Relaxed structures: Im-3m Li(100) on P4/mmm CoPt(101)

6 cells of Li(100) on 6 of CoPt(101), with [021] along [010]; the film is strained by +4.5% and −3.1% in the plane and −0.2% along its normal. The learned potential PET-MAD placed the film on the substrate, for up to three pairs of terminations. DFT then relaxed up to 6 Å on each side of the interface, with the rest of the substrate held and the rest of the film rigid, and the same atoms of each slab alone.

The interface (Co36Li42Pt36), relaxed in r2SCAN+rVV10:
114
Lattice="-8.0157 0 0 -2.6719 -9.1459 0 0 0 35.84" pbc="T T F"
Co -8.016 -7.806 6.96
Co -5.344 -7.806 6.96
Co -2.672 -7.806 6.96
Pt -9.352 -5.519 6.96
Pt -6.68 -5.519 6.96
Pt -4.008 -5.519 6.96
Co -8.016 -3.233 6.96
Co -5.344 -3.233 6.96
Co -2.672 -3.233 6.96
Pt -6.68 -0.946 6.96
Pt -4.008 -0.946 6.96
Pt -1.336 -0.946 6.96
Pt -9.352 -8.531 9.128
Pt -6.68 -8.531 9.128
Pt -4.008 -8.531 9.128
Co -8.016 -6.245 9.128
Co -5.344 -6.245 9.128
Co -2.672 -6.245 9.128
Pt -6.68 -3.958 9.128
Pt -4.008 -3.958 9.128
Pt -1.336 -3.958 9.128
Co -8.016 -1.671 9.128
Co -5.344 -1.671 9.128
Co -2.672 -1.671 9.128
Pt -9.352 -6.97 11.297
Pt -6.68 -6.97 11.297
Pt -4.008 -6.97 11.297
Co -8.016 -4.683 11.297
Co -5.344 -4.683 11.297
Co -2.672 -4.683 11.297
Pt -6.68 -2.397 11.297
Pt -4.008 -2.397 11.297
Pt -1.336 -2.397 11.297
Co -8.016 -0.11 11.297
Co -5.344 -0.11 11.297
Co -2.672 -0.11 11.297
Co -8.014 -7.726 13.431
Co -5.341 -7.723 13.435
Co -2.67 -7.723 13.431
Co -8.013 -3.15 13.431
Co -5.343 -3.152 13.429
Co -2.668 -3.15 13.433
Pt -9.352 -5.422 13.459
Pt -6.681 -5.425 13.464
Pt -4.01 -5.423 13.457
Pt -6.682 -0.852 13.459
Pt -4.008 -0.851 13.46
Pt -1.337 -0.847 13.462
Pt -9.361 -8.407 15.598
Pt -6.688 -8.411 15.605
Pt -4.015 -8.409 15.615
Co -8.029 -6.135 15.637
Co -5.344 -6.136 15.631
Co -2.68 -6.135 15.625
Pt -6.687 -3.827 15.603
Pt -4.02 -3.838 15.6
Pt -1.343 -3.837 15.607
Co -8.02 -1.561 15.639
Co -5.362 -1.563 15.629
Co -2.663 -1.561 15.625
Co -8.006 -4.583 17.693
Co -5.372 -4.588 17.72
Co -2.705 -4.596 17.685
Co -5.376 -0.017 17.693
Co -2.697 -0.013 17.713
Co -0.006 -0.014 17.715
Pt -9.393 -6.814 17.845
Pt -6.707 -6.815 17.836
Pt -4.029 -2.228 17.808
Pt -1.359 -2.235 17.85
Pt -4.039 -6.81 17.866
Pt -6.709 -2.253 17.888
Li -1.323 -3.909 19.706
Li -3.995 -3.82 19.737
Li -9.323 -8.441 19.83
Li -6.729 -8.394 19.789
Li -4.033 -8.448 19.798
Li -8.068 -6.123 19.815
Li -5.284 -1.57 19.864
Li -2.681 -1.621 19.934
Li -5.364 -6.203 19.986
Li -2.689 -6.11 19.966
Li -6.683 -3.84 19.954
Li -8.054 -1.548 19.976
Li -2.668 -7.761 22.348
Li -4.434 -4.64 22.345
Li -1.332 -3.158 22.33
Li -3.101 -0.062 22.335
Li -7.532 -6.192 22.377
Li -6.248 -1.596 22.373
Li -8.228 -8.474 24.01
Li -5.111 -6.95 24.01
Li -1.993 -5.426 24.01
Li -6.892 -3.901 24.01
Li -3.775 -2.377 24.01
Li -0.657 -0.853 24.01
Li -2.663 -7.71 25.689
Li -7.561 -6.186 25.689
Li -4.444 -4.661 25.689
Li -1.327 -3.137 25.689
Li -6.226 -1.613 25.689
Li -3.108 -0.088 25.689
Li -8.231 -8.466 27.353
Li -5.114 -6.942 27.353
Li -1.996 -5.417 27.353
Li -6.895 -3.893 27.353
Li -3.778 -2.369 27.353
Li -0.661 -0.844 27.353
Li -2.67 -7.702 29.193
Li -7.568 -6.178 29.193
Li -4.451 -4.654 29.193
Li -1.334 -3.129 29.193
Li -6.232 -1.605 29.193
Li -3.115 -0.081 29.193

The strained slab of Im-3m Li(100) alone (Li42), relaxed in r2SCAN+rVV10:
42
Lattice="-8.0157 0 0 -2.6719 -9.1459 0 0 0 24" pbc="T T F"
Li -2.669 -7.694 6.816
Li -7.567 -6.17 6.816
Li -4.45 -4.646 6.816
Li -1.333 -3.121 6.816
Li -6.231 -1.597 6.816
Li -3.114 -0.073 6.816
Li -8.23 -8.458 8.656
Li -5.113 -6.934 8.656
Li -1.996 -5.41 8.656
Li -6.894 -3.885 8.656
Li -3.777 -2.361 8.656
Li -0.66 -0.837 8.656
Li -2.662 -7.701 10.321
Li -7.56 -6.177 10.321
Li -4.443 -4.652 10.321
Li -1.326 -3.128 10.321
Li -6.224 -1.604 10.321
Li -3.107 -0.079 10.321
Li -8.227 -8.466 12
Li -5.109 -6.942 12
Li -1.992 -5.417 12
Li -6.891 -3.893 12
Li -3.773 -2.369 12
Li -0.656 -0.844 12
Li -2.662 -7.702 13.679
Li -7.56 -6.177 13.679
Li -4.443 -4.653 13.679
Li -1.326 -3.129 13.679
Li -6.225 -1.604 13.679
Li -3.107 -0.08 13.679
Li -8.23 -8.458 15.344
Li -5.113 -6.933 15.344
Li -1.995 -5.409 15.344
Li -6.894 -3.885 15.344
Li -3.777 -2.36 15.344
Li -0.66 -0.836 15.344
Li -2.669 -7.694 17.184
Li -7.567 -6.17 17.184
Li -4.45 -4.645 17.184
Li -1.333 -3.121 17.184
Li -6.231 -1.597 17.184
Li -3.114 -0.072 17.184
